Relaxed point defects in NaAl5BeLi4Mg4Zn5Te20 (P1)

Each is one defect in a periodic cell, named by the atoms that it adds and removes. Nearby atoms may have rearranged, and its site needn't be the most stable one. Unless it was free, the lattice is the bulk crystal's, which may come from another functional.

One Te vacancy (Al10Be2Li8Mg8Na2Te39Zn10, charge +2), relaxed in r2SCAN:
79
Lattice="-0.015 -0.0068 12.1692 -14.1186 -0.0279 0.019 -0.0279 -14.1391 0.0095" pbc="T T T"
Al -12.737 -4.293 0.043
Na -13.999 -14.159 0.126
Al -1.433 -9.804 0.058
Mg -11.336 -8.492 0.088
Mg -2.901 -5.627 0.061
Te -7.648 -12.132 1.391
Te -6.31 -2.155 1.478
Te -3.442 -10.65 1.554
Te -9.058 -7.828 1.567
Te -5.122 -6.404 1.562
Te -10.705 -3.569 1.555
Te -2.325 -0.784 1.562
Te -11.613 -13.301 1.666
Te -13.591 -8.98 1.687
Te -0.617 -5.008 1.678
Zn -7.885 -9.9 2.582
Li -12.972 -11.347 2.86
Zn -2.925 -12.804 3.05
Zn -5.687 -4.224 2.976
Zn -1.513 -2.833 3.017
Zn -11.281 -1.407 2.954
Li -4.317 -8.545 3.108
Be -0.085 -7.018 3.098
Li -9.828 -5.651 3.13
Li -7.067 -0.077 3.078
Te -2.053 -7.606 4.412
Te -13.469 -1.991 4.426
Te -0.8 -12.154 4.519
Te -12.143 -6.517 4.464
Te -7.725 -4.73 4.51
Te -3.536 -3.64 4.528
Te -4.994 -13.408 4.588
Te -6.463 -9.414 4.623
Te -9.231 -0.838 4.572
Mg -1.599 -9.889 5.956
Mg -12.698 -4.177 6.018
Al -5.669 -11.389 6.081
Al -2.717 -5.663 6.072
Al -8.425 -2.832 6.083
Al -0.094 -0.015 6.061
Na -7.082 -7.006 6.191
Mg -4.243 -1.433 6.171
Al -11.749 -7.993 6.527
Mg -9.781 -13.384 6.689
Te -3.7 -10.607 7.631
Te -4.664 -6.266 7.64
Te -0.71 -4.933 7.578
Te -10.464 -3.612 7.587
Te -12.278 -13.477 7.726
Te -13.546 -9.319 7.67
Te -9.489 -7.882 7.706
Te -6.532 -1.949 7.719
Te -1.998 -0.766 7.67
Te -7.633 -12.079 7.825
Zn -4.224 -8.412 9.022
Li -2.782 -12.713 9.143
Li -5.642 -4.187 9.08
Be -7.049 -14.15 9.207
Zn -12.801 -11.352 9.247
Zn -8.579 -9.934 9.193
Li -0.135 -7.065 9.191
Zn -9.983 -5.67 9.211
Zn -1.367 -2.9 9.154
Li -11.337 -1.545 9.178
Te -5.004 -13.66 10.482
Te -6.422 -9.058 10.514
Te -9.061 -0.583 10.475
Te -7.807 -5.078 10.557
Te -3.519 -3.461 10.614
Te -13.41 -2.388 10.646
Te -0.748 -11.781 10.709
Te -10.617 -10.735 10.667
Te -2.245 -7.847 10.7
Te -12.064 -6.336 10.69
Mg -5.508 -11.356 11.965
Al -9.762 -12.787 12.138
Al -7.121 -7.043 12.134
Mg -8.537 -2.856 12.103
Al -4.307 -1.482 12.131

One Te vacancy (Al10Be2Li8Mg8Na2Te39Zn10, charge -2), loosely relaxed in r2SCAN:
79
Lattice="-0.015 -0.0068 12.1692 -14.1186 -0.0279 0.019 -0.0279 -14.1391 0.0095" pbc="T T T"
Al -12.684 -4.248 0.023
Al -1.363 -9.869 0.071
Mg -11.248 -8.517 0.141
Al -7.231 -7.173 0.101
Mg -2.914 -5.626 0.109
Na -13.961 -0.033 0.209
Te -7.694 -12.088 1.411
Te -3.42 -10.673 1.523
Te -6.337 -2.166 1.469
Te -5.158 -6.404 1.589
Te -10.7 -3.5 1.579
Te -2.362 -0.78 1.597
Te -11.665 -13.19 1.717
Te -13.548 -9.042 1.715
Te -9.053 -8.053 1.75
Te -0.587 -4.983 1.663
Zn -5.752 -4.233 3.008
Zn -11.176 -1.282 3.002
Zn -2.891 -12.752 3.116
Li -4.278 -8.566 3.104
Be -14.09 -7.06 3.131
Li -9.92 -5.764 3.065
Zn -1.461 -2.82 3.055
Li -7.11 -0.038 3.076
Li -12.166 -10.929 3.45
Zn -8.764 -10.73 3.584
Te -0.685 -12.073 4.447
Te -2.012 -7.62 4.422
Te -6.395 -9.55 4.463
Te -12.117 -6.683 4.512
Te -7.802 -4.69 4.539
Te -3.541 -3.644 4.543
Te -13.423 -1.997 4.467
Te -4.954 -13.397 4.648
Te -9.268 -0.648 4.692
Mg -10.014 -11.927 5.612
Al -11.575 -9.125 5.936
Mg -12.641 -4.36 5.957
Al -14.126 -14.069 6.065
Al -5.69 -11.321 6.138
Mg -1.479 -9.889 6.072
Na -7.141 -7.188 6.066
Al -2.73 -5.696 6.079
Al -8.504 -2.727 6.076
Mg -4.215 -1.417 6.209
Te -12.051 -13.235 7.442
Te -9.579 -8.01 7.585
Te -4.721 -6.308 7.611
Te -0.736 -4.894 7.572
Te -10.478 -3.65 7.598
Te -7.755 -12.082 7.691
Te -3.673 -10.6 7.672
Te -6.539 -1.978 7.73
Te -1.918 -0.683 7.655
Te -13.57 -9.122 7.775
Li -11.307 -1.37 8.946
Be -7.16 -14.127 9.12
Zn -12.86 -11.276 9.076
Zn -8.589 -9.923 9.09
Zn -4.238 -8.418 9.078
Zn -9.975 -5.86 9.086
Li -5.697 -4.249 9.139
Zn -1.331 -2.834 9.133
Li -2.796 -12.69 9.202
Li -0.131 -6.97 9.262
Te -5.077 -13.646 10.462
Te -6.439 -9.087 10.542
Te -9.111 -0.598 10.474
Te -10.622 -10.756 10.634
Te -7.874 -5.2 10.618
Te -3.498 -3.442 10.615
Te -13.342 -2.326 10.598
Te -0.693 -11.841 10.706
Te -12.032 -6.338 10.738
Te -2.24 -7.857 10.764
Mg -5.593 -11.359 12.025
Mg -8.562 -2.879 12.055
Al -4.343 -1.458 12.126
Al -9.758 -12.779 12.177

One Te vacancy (Al10Be2Li8Mg8Na2Te39Zn10, charge +1, atomic moments summing to 0.4 μB), relaxed in r2SCAN:
79
Lattice="-0.015 -0.0068 12.1692 -14.1186 -0.0279 0.019 -0.0279 -14.1391 0.0095" pbc="T T T"
Al -1.443 -9.83 0.041
Mg -2.909 -5.635 0.049
Mg -11.346 -8.492 0.072
Na -13.948 -0.028 0.16
Te -7.665 -12.129 1.398
Te -10.709 -3.544 1.533
Te -6.304 -2.151 1.478
Te -3.449 -10.656 1.563
Te -9.057 -7.825 1.559
Te -5.115 -6.405 1.577
Te -0.625 -5.002 1.639
Te -2.324 -0.791 1.568
Te -11.607 -13.277 1.711
Te -13.613 -8.989 1.654
Zn -7.892 -9.891 2.589
Li -12.94 -11.293 2.916
Zn -5.679 -4.218 2.982
Zn -1.481 -2.842 3.012
Zn -11.294 -1.41 2.969
Zn -2.921 -12.806 3.055
Li -4.308 -8.544 3.125
Be -0.063 -7.002 3.071
Li -9.858 -5.633 3.116
Li -7.073 -0.072 3.076
Te -2.043 -7.606 4.399
Te -12.127 -6.578 4.357
Te -0.798 -12.162 4.52
Te -7.725 -4.724 4.496
Te -3.524 -3.641 4.521
Te -13.45 -2.04 4.457
Te -4.997 -13.412 4.59
Te -6.459 -9.413 4.625
Te -9.228 -0.84 4.581
Mg -1.556 -9.874 5.978
Mg -12.645 -4.342 5.977
Al -5.676 -11.392 6.087
Al -2.718 -5.676 6.066
Al -8.427 -2.84 6.093
Al -0.077 -0.029 6.051
Na -7.132 -7.005 6.198
Mg -4.242 -1.443 6.166
Mg -9.794 -13.354 6.675
Al -11.952 -7.416 6.89
Te -3.699 -10.605 7.616
Te -13.537 -9.332 7.64
Te -4.68 -6.282 7.619
Te -0.723 -4.939 7.569
Te -10.44 -3.658 7.584
Te -12.28 -13.483 7.729
Te -9.48 -7.947 7.685
Te -6.523 -1.959 7.726
Te -1.998 -0.762 7.657
Te -7.632 -12.086 7.835
Zn -4.228 -8.418 9.021
Li -2.781 -12.705 9.138
Li -5.643 -4.208 9.082
Zn -1.362 -2.898 9.136
Li -11.328 -1.577 9.142
Be -7.053 -14.154 9.207
Zn -12.84 -11.308 9.211
Zn -8.584 -9.905 9.194
Li -0.121 -7.12 9.157
Zn -9.91 -5.783 9.159
Te -5.006 -13.658 10.487
Te -6.409 -9.073 10.534
Te -9.07 -0.584 10.48
Te -7.793 -5.077 10.572
Te -3.519 -3.46 10.604
Te -13.411 -2.374 10.634
Te -0.745 -11.821 10.721
Te -10.629 -10.746 10.662
Te -2.253 -7.859 10.696
Te -12.044 -6.332 10.67
Mg -5.515 -11.362 11.985
Al -9.783 -12.78 12.142
Al -7.109 -7.048 12.139
Mg -8.532 -2.855 12.098
Al -4.301 -1.485 12.128
Al -12.748 -4.304 12.183

One Na vacancy (Al10Be2Li8Mg8NaTe40Zn10, charge -1), relaxed in r2SCAN:
79
Lattice="-0.015 -0.0068 12.1692 -14.1186 -0.0279 0.019 -0.0279 -14.1391 0.0095" pbc="T T T"
Al -9.879 -12.804 0.027
Mg -2.862 -5.645 0.047
Mg -11.337 -8.484 0.085
Te -11.972 -13.492 1.333
Te -2.139 -0.727 1.427
Te -7.857 -12.042 1.517
Te -3.428 -10.69 1.533
Te -6.261 -2.125 1.498
Te -9.066 -7.833 1.602
Te -5.11 -6.384 1.568
Te -10.695 -3.541 1.554
Te -13.601 -9.038 1.666
Te -0.59 -5.013 1.671
Li -12.716 -11.398 2.921
Zn -11.297 -1.301 2.884
Zn -2.871 -12.872 3.009
Zn -5.703 -4.206 3.01
Zn -1.471 -2.771 2.955
Zn -8.443 -9.987 3.076
Li -4.228 -8.555 3.058
Be -14.128 -7.078 3.103
Li -9.876 -5.645 3.1
Li -7.103 -0.032 3.073
Te -1.998 -7.614 4.443
Te -0.758 -12.172 4.484
Te -10.619 -10.544 4.537
Te -6.338 -9.463 4.532
Te -12.113 -6.569 4.486
Te -7.769 -4.665 4.544
Te -3.504 -3.626 4.516
Te -13.445 -2.02 4.452
Te -4.965 -13.417 4.585
Te -9.289 -0.747 4.574
Mg -1.48 -9.926 5.997
Mg -12.675 -4.269 6.014
Al -5.653 -11.381 6.105
Al -11.433 -8.585 6.093
Na -7.072 -7.075 6.094
Al -2.688 -5.653 6.084
Al -8.502 -2.734 6.103
Al -0.054 -0.003 6.075
Mg -9.986 -12.714 6.176
Mg -4.23 -1.429 6.181
Te -3.648 -10.623 7.644
Te -13.429 -9.281 7.64
Te -4.673 -6.284 7.62
Te -0.711 -4.893 7.618
Te -10.492 -3.599 7.632
Te -12.199 -13.488 7.685
Te -9.448 -7.894 7.693
Te -6.541 -1.945 7.722
Te -1.989 -0.745 7.685
Te -7.669 -12.11 7.768
Zn -4.206 -8.431 9.033
Li -0.07 -7.086 9.132
Li -5.664 -4.205 9.095
Be -7.082 -14.141 9.208
Zn -12.877 -11.373 9.19
Zn -8.56 -9.944 9.151
Zn -9.987 -5.735 9.175
Zn -1.292 -2.839 9.233
Li -2.731 -12.698 9.262
Li -11.388 -1.51 9.252
Te -5.052 -13.616 10.548
Te -9.054 -0.575 10.516
Te -10.618 -10.735 10.639
Te -6.403 -9.093 10.553
Te -7.823 -5.111 10.59
Te -3.523 -3.453 10.619
Te -2.196 -7.892 10.683
Te -12.077 -6.281 10.698
Te -0.627 -11.971 10.842
Te -13.506 -2.158 10.843
Mg -5.655 -11.373 12.128
Mg -8.515 -2.836 12.12
Al -1.411 -9.924 12.174
Al -7.136 -7.088 12.176
Al -12.753 -4.196 12.178
Al -4.234 -1.449 12.167

One Mg vacancy (Al10Be2Li8Mg7Na2Te40Zn10, charge -2), relaxed in r2SCAN:
79
Lattice="-0.015 -0.0068 12.1692 -14.1186 -0.0279 0.019 -0.0279 -14.1391 0.0095" pbc="T T T"
Na -14.13 -14.112 0.031
Al -1.362 -9.776 0.101
Al -7.177 -7.106 0.077
Mg -2.868 -5.631 0.066
Te -7.81 -12.025 1.511
Te -3.438 -10.682 1.513
Te -9.176 -7.889 1.457
Te -10.71 -3.542 1.545
Te -6.318 -2.157 1.502
Te -11.739 -13.353 1.556
Te -13.552 -8.96 1.612
Te -5.095 -6.393 1.574
Te -2.348 -0.797 1.605
Te -0.588 -5.011 1.669
Li -12.716 -11.186 2.95
Zn -11.245 -1.362 2.924
Zn -8.443 -9.859 2.976
Li -9.854 -5.747 3
Zn -5.705 -4.246 3.008
Zn -1.451 -2.869 3.028
Zn -2.922 -12.771 3.085
Li -4.233 -8.559 3.069
Be -0.018 -7.107 3.066
Li -7.117 -0.021 3.054
Te -2.007 -7.633 4.447
Te -0.745 -12.155 4.476
Te -10.572 -10.499 4.544
Te -6.346 -9.46 4.515
Te -12.11 -6.559 4.459
Te -7.79 -4.688 4.51
Te -13.432 -2.026 4.471
Te -4.996 -13.407 4.616
Te -3.518 -3.665 4.551
Te -9.261 -0.769 4.616
Mg -1.448 -9.907 6.024
Mg -12.656 -4.308 6.024
Al -0.064 -14.125 6.078
Al -5.693 -11.35 6.116
Al -11.39 -8.541 6.087
Na -7.087 -7.083 6.073
Al -2.711 -5.71 6.102
Al -8.488 -2.784 6.113
Mg -9.98 -12.68 6.16
Mg -4.238 -1.441 6.174
Te -3.666 -10.594 7.622
Te -13.385 -9.241 7.625
Te -4.704 -6.29 7.632
Te -0.714 -4.95 7.61
Te -10.47 -3.652 7.632
Te -12.198 -13.456 7.679
Te -9.433 -7.872 7.716
Te -6.528 -1.968 7.729
Te -1.985 -0.742 7.667
Te -7.683 -12.102 7.784
Zn -4.233 -8.425 9.078
Li -5.679 -4.226 9.122
Zn -1.334 -2.882 9.146
Li -11.29 -1.501 9.129
Be -7.099 -14.148 9.185
Li -2.811 -12.685 9.188
Zn -12.697 -11.28 9.207
Zn -8.634 -9.949 9.203
Li -14.077 -7.097 9.259
Zn -10.081 -5.782 9.292
Te -5.068 -13.615 10.538
Te -6.413 -9.081 10.55
Te -9.05 -0.599 10.517
Te -0.732 -11.699 10.627
Te -7.813 -5.137 10.598
Te -3.515 -3.437 10.618
Te -13.385 -2.371 10.638
Te -10.626 -10.66 10.734
Te -2.214 -7.832 10.683
Te -11.988 -6.486 10.882
Al -9.813 -12.733 12.113
Mg -5.665 -11.336 12.104
Al -12.7 -4.366 12.131
Mg -8.538 -2.891 12.094
Al -4.329 -1.465 12.148

One Mg vacancy (Al10Be2Li8Mg7Na2Te40Zn10, charge -1, atomic moments summing to 0.6 μB), relaxed in r2SCAN:
79
Lattice="-0.015 -0.0068 12.1692 -14.1186 -0.0279 0.019 -0.0279 -14.1391 0.0095" pbc="T T T"
Al -1.39 -9.778 0.051
Al -7.15 -7.106 0.061
Mg -2.89 -5.624 0.061
Al -12.703 -4.33 0.085
Te -9.183 -7.854 1.431
Te -11.748 -13.365 1.54
Te -7.81 -12.026 1.511
Te -3.418 -10.668 1.527
Te -13.527 -8.873 1.515
Te -6.313 -2.154 1.511
Te -5.101 -6.394 1.585
Te -10.691 -3.531 1.577
Te -2.335 -0.783 1.594
Te -0.623 -4.989 1.7
Li -12.687 -11.176 2.893
Zn -8.482 -9.886 2.953
Li -9.85 -5.735 3.021
Zn -5.705 -4.241 3.021
Zn -11.249 -1.346 2.952
Zn -2.907 -12.772 3.089
Li -4.24 -8.556 3.078
Be -14.131 -7.091 3.086
Zn -1.474 -2.829 3.053
Li -7.123 -0.03 3.07
Te -1.992 -7.649 4.433
Te -0.724 -12.136 4.462
Te -10.593 -10.495 4.534
Te -6.385 -9.443 4.49
Te -12.107 -6.549 4.459
Te -7.787 -4.701 4.523
Te -13.435 -2.022 4.476
Te -4.991 -13.397 4.606
Te -3.519 -3.663 4.562
Te -9.27 -0.785 4.643
Mg -1.456 -9.917 6.033
Mg -12.656 -4.299 6.031
Al -0.052 -14.111 6.076
Al -5.713 -11.339 6.09
Al -11.404 -8.539 6.083
Na -7.093 -7.088 6.102
Al -2.694 -5.719 6.094
Al -8.488 -2.808 6.134
Mg -9.979 -12.679 6.158
Mg -4.24 -1.43 6.179
Te -3.688 -10.593 7.603
Te -13.386 -9.252 7.626
Te -4.692 -6.295 7.62
Te -0.703 -4.966 7.619
Te -12.19 -13.455 7.685
Te -9.446 -7.896 7.73
Te -10.473 -3.691 7.67
Te -6.53 -1.965 7.732
Te -1.973 -0.737 7.666
Te -7.685 -12.102 7.775
Zn -4.252 -8.434 9.055
Li -5.666 -4.22 9.101
Zn -1.355 -2.893 9.136
Li -11.269 -1.5 9.123
Be -7.095 -14.144 9.183
Li -2.82 -12.683 9.178
Zn -12.689 -11.285 9.206
Zn -8.621 -9.973 9.206
Li -14.114 -7.151 9.257
Zn -10.005 -5.829 9.315
Te -5.067 -13.609 10.54
Te -6.414 -9.089 10.549
Te -9.048 -0.595 10.512
Te -0.726 -11.711 10.618
Te -7.8 -5.126 10.608
Te -3.519 -3.43 10.619
Te -13.352 -2.462 10.602
Te -10.622 -10.663 10.737
Te -2.239 -7.823 10.67
Te -12.021 -6.474 10.937
Na -14.129 -14.172 12.148
Al -9.811 -12.742 12.113
Mg -5.649 -11.337 12.11
Mg -8.53 -2.87 12.099
Al -4.329 -1.456 12.152

One Zn vacancy (Al10Be2Li8Mg8Na2Te40Zn9, charge -2), relaxed in r2SCAN:
79
Lattice="-0.015 -0.0068 12.1692 -14.1186 -0.0279 0.019 -0.0279 -14.1391 0.0095" pbc="T T T"
Al -1.409 -9.82 0.017
Al -7.095 -7.059 0.026
Al -4.282 -1.395 0.025
Mg -11.315 -8.516 0.109
Al -12.773 -4.352 0.081
Na -0.104 -0.069 0.115
Mg -2.79 -5.557 0.15
Te -7.789 -12.025 1.519
Te -3.419 -10.644 1.528
Te -10.722 -3.535 1.546
Te -6.339 -2.161 1.485
Te -11.752 -13.412 1.552
Te -9.053 -7.826 1.609
Te -5.104 -6.345 1.579
Te -13.576 -9.092 1.674
Te -0.549 -5.019 1.74
Te -2.427 -0.894 1.707
Zn -2.905 -12.842 2.997
Li -12.741 -11.351 3.031
Be -14.128 -7.078 3.045
Zn -8.429 -9.975 3.075
Li -4.225 -8.51 3.055
Li -9.9 -5.629 3.09
Zn -5.644 -4.167 3.111
Zn -11.305 -1.392 3.065
Li -7.057 -0.05 3.068
Te -1.996 -7.627 4.433
Te -13.482 -2.008 4.42
Te -0.778 -12.171 4.508
Te -6.331 -9.447 4.533
Te -12.117 -6.555 4.476
Te -7.797 -4.666 4.522
Te -3.446 -3.645 4.472
Te -4.969 -13.4 4.636
Te -10.596 -10.525 4.551
Te -9.218 -0.761 4.609
Mg -1.481 -9.909 5.986
Al -2.769 -5.628 6.029
Mg -12.721 -4.2 5.966
Al -0.008 -0.053 6.037
Al -5.666 -11.368 6.114
Al -11.403 -8.536 6.075
Na -7.053 -7.038 6.073
Al -8.469 -2.765 6.129
Mg -4.194 -1.524 6.11
Mg -9.973 -12.722 6.164
Te -3.658 -10.594 7.64
Te -13.405 -9.239 7.608
Te -4.691 -6.291 7.644
Te -0.747 -4.932 7.563
Te -10.49 -3.629 7.607
Te -12.184 -13.47 7.683
Te -9.415 -7.889 7.686
Te -6.508 -1.953 7.729
Te -1.975 -0.753 7.658
Te -7.683 -12.099 7.774
Zn -12.799 -11.321 9.113
Zn -8.55 -9.932 9.15
Zn -4.201 -8.412 9.056
Li -0.077 -7.063 9.131
Li -5.633 -4.203 9.12
Zn -1.368 -2.892 9.148
Be -7.084 -14.142 9.185
Li -2.812 -12.727 9.163
Zn -9.974 -5.74 9.17
Li -11.313 -1.514 9.165
Te -5.077 -13.594 10.521
Te -9.054 -0.588 10.509
Te -0.713 -11.781 10.649
Te -6.405 -9.078 10.56
Te -7.82 -5.111 10.587
Te -13.394 -2.422 10.647
Te -10.603 -10.751 10.65
Te -2.21 -7.805 10.71
Te -12.036 -6.366 10.69
Te -3.519 -3.418 10.653
Mg -5.615 -11.348 12.103
Mg -8.551 -2.866 12.127
Al -9.802 -12.806 12.187

One Zn vacancy (Al10Be2Li8Mg8Na2Te40Zn9, charge -1, atomic moments summing to 0.6 μB), relaxed in r2SCAN:
79
Lattice="-0.015 -0.0068 12.1692 -14.1186 -0.0279 0.019 -0.0279 -14.1391 0.0095" pbc="T T T"
Al -1.405 -9.83 0.012
Al -7.105 -7.06 0.015
Al -4.325 -1.44 0.008
Mg -11.311 -8.514 0.1
Mg -2.784 -5.58 0.141
Al -12.77 -4.354 0.093
Na -0.106 -0.082 0.18
Te -7.79 -12.012 1.512
Te -3.412 -10.678 1.525
Te -6.367 -2.16 1.493
Te -11.747 -13.412 1.556
Te -9.053 -7.824 1.603
Te -5.099 -6.363 1.568
Te -10.72 -3.54 1.557
Te -13.573 -9.094 1.66
Te -0.56 -5.024 1.748
Te -2.485 -1 1.811
Zn -2.915 -12.84 3.035
Li -12.731 -11.346 3.025
Be -14.105 -7.086 3.034
Zn -5.702 -4.201 3.038
Zn -8.437 -9.97 3.077
Li -4.224 -8.529 3.055
Li -9.885 -5.636 3.097
Zn -11.306 -1.393 3.057
Li -7.081 -0.031 3.065
Te -1.979 -7.629 4.405
Te -3.524 -3.596 4.444
Te -13.488 -2.011 4.419
Te -0.775 -12.18 4.501
Te -6.333 -9.446 4.527
Te -12.11 -6.561 4.474
Te -4.991 -13.394 4.634
Te -10.596 -10.525 4.556
Te -7.781 -4.67 4.555
Te -9.225 -0.757 4.608
Mg -12.681 -4.197 5.948
Mg -1.473 -9.91 5.986
Al -2.673 -5.628 5.992
Al -5.673 -11.35 6.12
Al -11.406 -8.542 6.082
Na -7.041 -7.062 6.095
Al -8.464 -2.744 6.134
Al -14.111 -0.081 6.059
Mg -9.968 -12.714 6.17
Mg -4.202 -1.459 6.151
Te -3.657 -10.578 7.635
Te -13.409 -9.251 7.619
Te -4.639 -6.234 7.58
Te -0.709 -4.907 7.557
Te -10.482 -3.619 7.613
Te -12.178 -13.473 7.688
Te -9.419 -7.886 7.689
Te -6.503 -1.946 7.74
Te -1.964 -0.744 7.663
Te -7.673 -12.098 7.785
Zn -4.199 -8.384 9.022
Zn -12.797 -11.337 9.127
Zn -8.551 -9.927 9.149
Li -0.074 -7.067 9.128
Li -5.639 -4.205 9.11
Zn -1.37 -2.884 9.146
Be -7.076 -14.138 9.195
Li -2.809 -12.717 9.158
Zn -9.976 -5.738 9.167
Li -11.317 -1.505 9.179
Te -5.06 -13.598 10.545
Te -6.393 -9.06 10.537
Te -9.052 -0.583 10.507
Te -10.603 -10.751 10.647
Te -7.82 -5.109 10.58
Te -3.522 -3.434 10.647
Te -0.719 -11.811 10.666
Te -2.216 -7.816 10.694
Te -12.041 -6.356 10.69
Te -13.419 -2.412 10.676
Mg -5.626 -11.33 12.098
Mg -8.575 -2.87 12.105
Al -9.802 -12.8 12.183

One Be vacancy (Al10BeLi8Mg8Na2Te40Zn10, charge -2), relaxed in r2SCAN:
79
Lattice="-0.015 -0.0068 12.1692 -14.1186 -0.0279 0.019 -0.0279 -14.1391 0.0095" pbc="T T T"
Na -14.133 -14.159 0.043
Al -7.117 -7.082 0.05
Al -12.808 -4.242 0.029
Mg -11.406 -8.542 0.131
Mg -2.802 -5.612 0.086
Te -7.804 -12.019 1.522
Te -3.395 -10.66 1.509
Te -10.734 -3.55 1.545
Te -6.314 -2.15 1.501
Te -11.744 -13.391 1.59
Te -13.622 -9.077 1.627
Te -9.088 -7.83 1.598
Te -5.085 -6.393 1.575
Te -2.369 -0.754 1.617
Te -0.583 -4.974 1.657
Zn -1.464 -2.877 2.942
Li -12.745 -11.248 2.973
Zn -5.657 -4.222 3.018
Zn -11.277 -1.406 2.989
Zn -2.918 -12.736 3.098
Zn -8.48 -9.966 3.082
Li -4.183 -8.54 3.131
Li -7.102 -0.032 3.068
Li -9.891 -5.658 3.159
Te -0.767 -12.133 4.522
Te -6.354 -9.46 4.507
Te -2.027 -7.611 4.46
Te -12.028 -6.585 4.508
Te -7.741 -4.671 4.523
Te -3.509 -3.671 4.542
Te -13.455 -2.056 4.479
Te -5 -13.386 4.621
Te -10.604 -10.51 4.575
Te -9.248 -0.784 4.614
Mg -1.508 -9.805 6.003
Mg -12.646 -4.395 6.01
Al -0.056 -0.005 6.044
Mg -9.97 -12.699 6.143
Al -5.688 -11.336 6.122
Al -11.343 -8.463 6.097
Na -7.056 -7.08 6.077
Al -2.77 -5.794 6.084
Al -8.465 -2.785 6.126
Mg -4.236 -1.458 6.136
Te -12.192 -13.478 7.64
Te -3.687 -10.586 7.644
Te -13.367 -9.235 7.604
Te -0.761 -4.941 7.576
Te -10.46 -3.629 7.634
Te -2.001 -0.754 7.644
Te -4.745 -6.254 7.705
Te -6.517 -1.949 7.74
Te -7.684 -12.103 7.786
Te -9.368 -7.901 7.761
Li -2.867 -12.728 9.122
Zn -12.809 -11.315 9.087
Zn -4.216 -8.403 9.074
Li -0.066 -7.087 9.139
Zn -1.356 -2.898 9.124
Li -11.267 -1.482 9.111
Be -7.092 -14.138 9.196
Zn -8.542 -9.941 9.201
Zn -9.986 -5.754 9.21
Li -5.681 -4.185 9.156
Te -5.077 -13.605 10.547
Te -0.766 -11.819 10.536
Te -9.055 -0.589 10.527
Te -10.621 -10.763 10.644
Te -6.397 -9.094 10.598
Te -7.826 -5.113 10.628
Te -3.516 -3.428 10.629
Te -13.368 -2.34 10.558
Te -2.202 -7.863 10.694
Te -12.068 -6.322 10.721
Mg -5.612 -11.346 12.143
Mg -8.557 -2.867 12.138
Al -9.812 -12.789 12.185
Al -1.328 -9.89 12.171
Al -4.318 -1.456 12.152

One Be vacancy (Al10BeLi8Mg8Na2Te40Zn10, charge -1, atomic moments summing to 0.6 μB), relaxed in r2SCAN:
79
Lattice="-0.015 -0.0068 12.1692 -14.1186 -0.0279 0.019 -0.0279 -14.1391 0.0095" pbc="T T T"
Na -14.126 -14.116 0.036
Al -9.782 -12.788 0.023
Al -7.13 -7.081 0.046
Al -12.812 -4.249 0.041
Mg -11.417 -8.551 0.136
Mg -2.82 -5.595 0.058
Te -7.791 -12.017 1.528
Te -3.394 -10.67 1.496
Te -6.314 -2.153 1.511
Te -11.736 -13.386 1.589
Te -13.651 -9.084 1.624
Te -9.106 -7.831 1.604
Te -5.088 -6.384 1.564
Te -10.744 -3.564 1.559
Te -2.368 -0.745 1.594
Te -0.618 -4.959 1.653
Zn -1.472 -2.847 2.931
Li -12.727 -11.247 2.962
Li -4.127 -8.524 3.046
Zn -5.693 -4.238 3.022
Zn -11.28 -1.403 2.98
Zn -2.922 -12.744 3.091
Zn -8.437 -9.955 3.074
Li -7.102 -0.034 3.071
Li -9.991 -5.687 3.152
Te -0.75 -12.155 4.5
Te -6.3 -9.436 4.492
Te -1.877 -7.603 4.535
Te -7.803 -4.689 4.504
Te -3.514 -3.662 4.532
Te -13.461 -2.049 4.469
Te -4.996 -13.383 4.617
Te -10.58 -10.499 4.566
Te -12.281 -6.65 4.569
Te -9.255 -0.784 4.604
Mg -12.666 -4.326 6.04
Mg -9.962 -12.701 6.139
Al -5.681 -11.333 6.11
Mg -1.416 -9.908 6.065
Al -11.362 -8.524 6.139
Na -7.071 -7.077 6.065
Al -2.69 -5.68 6.119
Al -8.469 -2.779 6.113
Mg -4.237 -1.446 6.146
Al -0.044 -0.009 6.052
Te -12.172 -13.5 7.642
Te -3.674 -10.573 7.623
Te -4.705 -6.283 7.629
Te -0.725 -4.909 7.642
Te -10.458 -3.647 7.623
Te -1.995 -0.748 7.643
Te -13.35 -9.264 7.67
Te -6.522 -1.951 7.728
Te -7.682 -12.098 7.778
Te -9.38 -7.884 7.751
Li -2.878 -12.73 9.106
Zn -12.775 -11.371 9.118
Zn -4.21 -8.405 9.064
Li -5.673 -4.198 9.108
Li -11.26 -1.502 9.119
Be -7.094 -14.14 9.193
Zn -8.55 -9.946 9.188
Li -0.064 -7.094 9.163
Zn -9.993 -5.753 9.231
Zn -1.356 -2.847 9.168
Te -5.081 -13.603 10.538
Te -0.776 -11.81 10.515
Te -9.052 -0.593 10.529
Te -6.407 -9.085 10.581
Te -7.819 -5.113 10.619
Te -3.533 -3.419 10.61
Te -13.36 -2.331 10.59
Te -10.613 -10.765 10.658
Te -2.215 -7.853 10.688
Te -12.071 -6.327 10.739
Mg -5.622 -11.345 12.127
Al -1.348 -9.892 12.149
Mg -8.556 -2.871 12.145
Al -4.331 -1.453 12.146
